Relaxed structures from a DFT study of OH adsorbed on hydroxylated wurtzite ZnO(0001), with 5.6 bridging OH per nm²

They can include metastable forms and reference structures, such as a clean host or a free molecule. Learned potentials proposed many of the starting structures, and made any amorphous part.

A slab (H13O55Zn48, net moment 1 μB), relaxed in r2SCAN+rVV10 with the first 54 atoms held:
116
Lattice="11.174 0 0 -5.587 9.677 0 0 0 29" pbc="T T F"
H 0.863 1.576 5
H 6.45 1.576 5
H 0.863 4.802 5
H 6.45 4.801 5
H 0.863 8.027 5
H 6.45 8.027 5
O 0.86 1.577 5.964
O 6.447 1.577 5.964
O 3.672 3.197 5.997
O 9.259 3.197 5.997
O 0.86 4.803 5.964
O 6.447 4.803 5.964
O -1.915 6.423 5.997
O 3.672 6.423 5.997
O 0.86 8.028 5.964
O 6.447 8.029 5.964
O -1.915 9.648 5.997
O 3.672 9.649 5.997
Zn 4.475 1.585 6.592
Zn 10.062 1.585 6.592
Zn 1.898 3.19 6.626
Zn 7.486 3.19 6.626
Zn -1.112 4.81 6.592
Zn 4.475 4.81 6.592
Zn -3.688 6.416 6.626
Zn 1.899 6.416 6.626
Zn -1.112 8.036 6.592
Zn 4.475 8.036 6.592
Zn -3.688 9.642 6.626
Zn 1.898 9.642 6.626
O 4.606 1.587 8.586
O 10.193 1.587 8.586
O 1.752 3.179 8.559
O 7.339 3.179 8.559
O -0.981 4.812 8.586
O 4.606 4.812 8.586
O 1.752 6.405 8.559
O 7.339 6.405 8.559
O -0.981 8.038 8.586
O 4.606 8.038 8.586
O -3.836 9.63 8.559
O 1.752 9.63 8.559
Zn 3.638 3.2 9.166
Zn 9.225 3.2 9.166
Zn -1.949 6.425 9.166
Zn 3.638 6.425 9.166
Zn -1.949 9.651 9.166
Zn 3.638 9.651 9.166
Zn 0.864 1.565 9.272
Zn 6.451 1.565 9.272
Zn 0.864 4.791 9.272
Zn 6.451 4.79 9.272
Zn 0.864 8.016 9.272
Zn 6.451 8.016 9.272
O 3.584 3.167 11.138
O 9.171 3.225 11.138
O -1.998 6.431 11.117
O 3.606 6.431 11.131
O -1.999 9.637 11.117
O 3.606 9.638 11.131
O 0.876 1.602 11.214
O 6.454 1.566 11.24
O 0.867 4.814 11.24
O 6.463 4.779 11.214
O 0.889 8.028 11.222
O 6.489 8.029 11.21
Zn 10.137 1.597 11.672
Zn 4.55 4.795 11.672
Zn -1.035 8.034 11.717
Zn 4.591 8.034 11.726
Zn 4.537 1.547 11.755
Zn -1.05 4.844 11.754
Zn 1.79 6.424 11.947
Zn 7.362 6.404 11.937
Zn 1.79 9.634 11.947
Zn -3.813 9.655 11.937
Zn 1.77 3.202 11.958
Zn 7.356 3.178 11.958
O 10.097 1.623 13.59
O 4.51 4.768 13.59
O -0.994 8.034 13.621
O 4.666 8.034 13.648
O 4.48 1.486 13.684
O -1.108 4.905 13.684
O 1.754 0.071 13.869
O 7.341 6.314 13.869
O 1.867 6.436 13.931
O 1.868 9.624 13.931
O 7.365 3.139 13.961
O 1.778 3.245 13.962
Zn 3.698 3.156 14.308
Zn 9.285 3.235 14.309
Zn 3.781 6.435 14.302
Zn 3.781 9.633 14.301
Zn 0.662 1.604 14.547
Zn 6.248 4.783 14.548
Zn -1.949 6.543 14.499
Zn -1.949 9.525 14.499
Zn 6.258 1.53 14.589
Zn 0.67 4.857 14.588
Zn 0.732 8.032 14.577
Zn 6.427 8.033 14.743
O 10.88 0.018 15.713
O -0.322 3.197 15.691
O 5.267 3.196 15.691
O -0.114 6.417 15.736
O 5.293 6.374 15.713
O -2.873 8.033 15.738
O -0.113 9.651 15.738
H -0.453 3.171 16.642
H 5.138 3.229 16.642
H 10.718 0.099 16.657
H 5.135 6.3 16.658
H -0.159 6.414 16.696
H -2.759 8.031 16.691
H -0.159 9.656 16.697
